Relaxed structures: P4/nmm InBi(001) on Fd-3m HfMo2(100)

5 cells of InBi(001) on 4 of HfMo2(100), with [2-10] along [011]; the film is strained by −2.1% and −2.1% in the plane and +4.7% along its normal. The learned potential PET-MAD placed the film on the substrate, for up to three pairs of terminations. DFT then relaxed up to 6 Å on each side of the interface, with the rest of the substrate held and the rest of the film rigid, and the same atoms of each slab alone.

The interface (30 Bi, 28 Hf, 30 In and 56 Mo atoms), relaxed in r2SCAN+rVV10:
144
Lattice="10.6565 0 0 0 10.6565 0 0 0 40.96" pbc="T T F"
Hf 0.024 2.668 6.633
Hf 5.352 2.668 6.633
Hf 0.024 7.996 6.633
Hf 5.352 7.996 6.633
Mo 2.662 1.257 7.376
Mo 7.991 1.257 7.376
Mo 2.671 4.07 7.378
Mo 8 4.07 7.378
Mo 2.662 6.585 7.376
Mo 7.991 6.585 7.376
Mo 2.671 9.398 7.378
Mo 8 9.398 7.378
Hf 0.009 0.003 8.301
Hf 5.337 0.003 8.301
Hf 0.009 5.331 8.301
Hf 5.337 5.331 8.301
Mo 1.336 2.664 9.221
Mo 4.005 2.664 9.215
Mo 6.664 2.664 9.221
Mo 9.333 2.664 9.215
Mo 1.336 7.992 9.221
Mo 4.005 7.992 9.215
Mo 6.664 7.992 9.221
Mo 9.333 7.992 9.215
Hf 2.667 0.001 10.137
Hf 7.995 0.001 10.137
Hf 2.667 5.329 10.137
Hf 7.995 5.329 10.137
Mo 0.001 1.327 11.076
Mo 5.33 1.327 11.076
Mo 0.001 3.995 11.075
Mo 5.329 3.995 11.075
Mo 0.001 6.656 11.076
Mo 5.33 6.656 11.076
Mo 0.001 9.323 11.075
Mo 5.329 9.323 11.075
Hf 2.664 2.664 12.01
Hf 7.992 2.664 12.01
Hf 2.664 7.992 12.01
Hf 7.992 7.992 12.01
Mo 1.332 0 12.952
Mo 3.996 0 12.952
Mo 6.66 0 12.952
Mo 9.324 0 12.952
Mo 1.332 5.328 12.952
Mo 3.996 5.328 12.952
Mo 6.66 5.328 12.952
Mo 9.324 5.328 12.952
Hf 0.004 2.663 13.888
Hf 5.326 2.657 13.883
Hf 0.003 7.997 13.899
Hf 5.318 7.994 13.882
Mo 2.66 1.318 14.844
Mo 7.995 1.327 14.826
Mo 2.657 3.998 14.826
Mo 7.998 3.999 14.818
Mo 2.655 6.663 14.834
Mo 7.995 6.659 14.821
Mo 2.656 9.329 14.846
Mo 7.999 9.332 14.822
Hf 5.318 0.005 15.781
Hf 0.003 5.335 15.779
Hf 5.315 5.313 15.756
Hf 0.007 10.653 15.794
Mo 6.636 7.994 16.645
Mo 1.292 2.647 16.694
Mo 4.007 2.647 16.691
Mo 6.651 2.65 16.671
Mo 9.364 2.67 16.689
Mo 1.304 8.012 16.742
Mo 4.008 7.995 16.702
Mo 9.331 7.998 16.72
Hf 7.992 5.328 17.539
Hf 8.002 0.003 17.573
Hf 2.639 5.307 17.574
Hf 2.654 10.646 17.666
Mo 5.298 6.431 18.496
Mo 5.317 9.499 18.495
Mo 10.606 1.183 18.642
Mo 5.308 4.064 18.593
Mo 10.652 4.216 18.627
Mo 10.627 6.567 18.649
Mo 5.352 1.229 18.679
Mo 10.628 9.446 18.688
Bi 2.627 2.687 19.303
Bi 8.004 2.835 19.289
Bi 7.848 7.85 19.334
Bi 2.726 7.844 19.412
In 7.449 0.015 20.595
In 1.38 0.022 20.928
In 4.38 10.393 21.098
In 9.775 5.24 21.191
Bi 4.812 5.517 21.193
In 5.468 2.578 21.437
In 10.401 8.213 21.448
In 10.159 2.184 21.644
In 2.07 4.351 21.959
In 7.326 6.679 22.485
In 3.1 7.701 22.898
Bi 2.816 1.64 23.113
Bi 7.802 3.584 23.099
Bi 8.887 10.292 23.107
Bi 5.701 9.1 23.431
Bi 0.626 6.339 23.742
Bi 6.339 1.136 25.328
Bi 10.601 3.267 25.328
Bi 4.208 5.398 25.328
Bi 8.47 7.529 25.328
Bi 2.076 9.661 25.328
In 4.205 0.072 27.269
In 1.009 1.137 27.27
In 8.468 2.203 27.269
In 5.271 3.268 27.27
In 2.074 4.334 27.269
In 9.534 5.4 27.27
In 6.337 6.465 27.269
In 3.14 7.531 27.27
In 10.599 8.597 27.269
In 7.403 9.662 27.27
Bi 9.534 0.071 29.21
Bi 3.14 2.202 29.21
Bi 7.403 4.333 29.21
Bi 1.009 6.464 29.21
Bi 5.271 8.596 29.21
Bi 6.329 1.134 30.689
Bi 10.591 3.265 30.689
Bi 4.197 5.397 30.689
Bi 8.46 7.528 30.689
Bi 2.066 9.659 30.689
In 4.199 0.071 32.609
In 1.016 1.145 32.613
In 8.462 2.202 32.609
In 5.279 3.276 32.613
In 2.068 4.333 32.609
In 9.541 5.407 32.613
In 6.331 6.465 32.609
In 3.147 7.538 32.613
In 10.593 8.596 32.609
In 7.41 9.67 32.613
Bi 9.543 0.078 34.463
Bi 3.149 2.209 34.463
Bi 7.412 4.34 34.463
Bi 1.018 6.472 34.463
Bi 5.281 8.603 34.463

The strained slab of P4/nmm InBi(001) alone (30 Bi and 30 In atoms), relaxed in r2SCAN+rVV10:
60
Lattice="10.6565 0 0 0 10.6565 0 0 0 28" pbc="T T F"
Bi 6.364 1.136 6.787
Bi 10.626 3.265 6.784
Bi 4.236 5.398 6.786
Bi 8.495 7.527 6.787
Bi 2.105 9.659 6.784
In 4.233 0.07 8.649
In 1.035 1.133 8.645
In 8.496 2.2 8.649
In 5.298 3.266 8.65
In 2.102 4.332 8.644
In 9.559 5.395 8.647
In 3.167 7.528 8.648
In 10.628 8.593 8.644
In 7.428 9.659 8.648
In 6.365 6.463 8.652
Bi 9.561 0.067 10.591
Bi 3.164 2.2 10.591
Bi 7.43 4.33 10.594
Bi 1.034 6.461 10.59
Bi 5.297 8.594 10.593
Bi 6.362 1.132 12.061
Bi 10.625 3.263 12.061
Bi 4.231 5.395 12.061
Bi 8.494 7.526 12.061
Bi 2.1 9.657 12.061
In 4.229 0.068 14.002
In 1.032 1.134 14.003
In 8.492 2.199 14.002
In 5.295 3.265 14.003
In 2.098 4.331 14.002
In 9.557 5.396 14.003
In 6.36 6.462 14.002
In 3.164 7.528 14.003
In 10.623 8.593 14.002
In 7.426 9.659 14.003
Bi 9.558 0.067 15.943
Bi 3.164 2.198 15.943
Bi 7.426 4.33 15.943
Bi 1.032 6.461 15.943
Bi 5.295 8.592 15.943
Bi 6.352 1.131 17.422
Bi 10.615 3.262 17.422
Bi 4.221 5.393 17.422
Bi 8.484 7.524 17.422
Bi 2.09 9.656 17.422
In 4.223 0.067 19.342
In 1.04 1.141 19.346
In 8.486 2.199 19.342
In 5.302 3.272 19.346
In 2.092 4.33 19.342
In 9.565 5.404 19.346
In 6.354 6.461 19.342
In 3.171 7.535 19.346
In 10.617 8.592 19.342
In 7.434 9.666 19.346
Bi 9.567 0.074 21.196
Bi 3.173 2.206 21.196
Bi 7.436 4.337 21.196
Bi 1.042 6.468 21.196
Bi 5.304 8.6 21.196

The interface (30 Bi, 28 Hf, 30 In and 56 Mo atoms), relaxed in r2SCAN+rVV10:
144
Lattice="10.6565 0 0 0 10.6565 0 0 0 43.2" pbc="T T F"
Mo 2.658 1.357 7.49
Mo 7.986 1.357 7.49
Mo 2.658 6.685 7.49
Mo 7.986 6.685 7.49
Hf 0.003 0.067 8.26
Hf 5.331 0.067 8.26
Hf 0.003 5.395 8.26
Hf 5.331 5.395 8.26
Mo 3.989 2.65 9
Mo 9.317 2.65 9
Mo 1.343 2.651 9.004
Mo 6.671 2.651 9.004
Mo 1.343 7.979 9.004
Mo 3.989 7.978 9
Mo 6.671 7.979 9.004
Mo 9.317 7.978 9
Hf 2.667 0.009 9.972
Hf 7.995 0.009 9.972
Hf 2.667 5.337 9.972
Hf 7.995 5.337 9.972
Mo 0.002 1.338 10.933
Mo 5.33 1.338 10.933
Mo 0.002 3.992 10.862
Mo 5.331 3.992 10.862
Mo 0.002 6.666 10.933
Mo 5.33 6.666 10.933
Mo 0.002 9.32 10.862
Mo 5.331 9.32 10.862
Hf 2.663 2.675 11.841
Hf 7.992 2.675 11.841
Hf 2.663 8.004 11.841
Hf 7.992 8.004 11.841
Mo 1.332 0 12.768
Mo 3.996 0 12.768
Mo 6.66 0 12.768
Mo 9.324 0 12.768
Mo 1.332 5.328 12.768
Mo 3.996 5.328 12.768
Mo 6.66 5.328 12.768
Mo 9.324 5.328 12.768
Hf 0 2.664 13.71
Hf 5.328 2.664 13.71
Hf 0 7.992 13.71
Hf 5.328 7.992 13.71
Mo 2.67 1.32 14.64
Mo 2.671 4.002 14.625
Mo 2.671 9.311 14.631
Mo 7.982 1.316 14.675
Mo 7.982 3.995 14.656
Mo 2.671 6.661 14.654
Mo 7.99 6.657 14.692
Mo 7.987 9.306 14.672
Hf 5.329 5.32 15.597
Hf 10.633 5.319 15.588
Hf 5.335 10.632 15.592
Hf 10.634 10.627 15.583
Mo 1.324 2.659 16.419
Mo 4.011 2.647 16.52
Mo 6.632 2.638 16.544
Mo 1.331 7.977 16.486
Mo 9.279 2.633 16.554
Mo 3.998 7.985 16.569
Mo 6.649 7.967 16.585
Mo 9.313 7.971 16.607
Hf 2.652 5.329 17.41
Hf 2.651 10.627 17.394
Hf 7.925 5.302 17.474
Hf 7.944 10.614 17.497
Mo 0.01 3.928 18.334
Mo 0.006 1.341 18.357
Mo 0.061 6.631 18.423
Mo 0.058 9.318 18.404
Mo 5.307 9.359 18.445
Mo 5.285 1.232 18.454
Mo 5.29 4.026 18.462
Mo 5.301 6.578 18.476
Hf 2.624 2.641 19.095
Hf 7.872 2.599 19.272
Hf 2.602 8.019 19.288
Hf 7.994 7.979 19.38
Mo 1.563 0.116 20
Mo 1.538 5.309 19.994
Mo 6.556 10.619 20.319
Mo 6.401 5.227 20.375
Bi 9.205 5.203 20.404
Bi 9.33 10.647 20.532
Bi 5.14 2.629 21.042
Bi 5.222 7.977 21.002
Bi 1.644 2.733 21.841
In 1.974 7.111 22.223
In 2.994 10.028 22.376
In 9.469 7.698 22.489
In 7.029 1.337 22.942
In 4.996 5.571 22.918
In 6.948 9.129 23.127
In 7.838 4.928 23.19
In 10.65 0.74 23.333
In 0.163 4.893 23.464
In 3.509 2.699 24.177
Bi 0.831 8.836 24.52
Bi 4.717 0.114 24.721
Bi 8.829 2.603 24.849
Bi 2.804 5.52 24.892
Bi 6.87 6.965 25.135
Bi 1.649 1.759 26.646
Bi 5.912 3.891 26.646
Bi 10.175 6.022 26.646
Bi 3.781 8.153 26.646
Bi 8.043 10.284 26.646
In 10.172 0.695 28.588
In 6.976 1.761 28.588
In 3.779 2.827 28.588
In 0.582 3.892 28.588
In 8.041 4.958 28.588
In 4.844 6.023 28.588
In 1.647 7.089 28.588
In 9.107 8.155 28.588
In 5.91 9.22 28.588
In 2.713 10.286 28.588
Bi 4.845 0.694 30.529
Bi 9.107 2.825 30.529
Bi 2.713 4.957 30.529
Bi 6.976 7.088 30.529
Bi 0.582 9.219 30.529
Bi 1.639 1.758 32.007
Bi 5.902 3.889 32.007
Bi 10.165 6.02 32.007
Bi 3.771 8.152 32.007
Bi 8.033 10.283 32.007
In 10.166 0.695 33.927
In 6.983 1.768 33.931
In 3.773 2.826 33.927
In 0.589 3.899 33.931
In 8.035 4.957 33.927
In 4.852 6.031 33.931
In 1.641 7.088 33.927
In 9.115 8.162 33.931
In 5.904 9.22 33.927
In 2.721 10.293 33.931
Bi 4.854 0.702 35.781
Bi 9.116 2.833 35.781
Bi 2.723 4.964 35.781
Bi 6.985 7.095 35.781
Bi 0.591 9.227 35.781
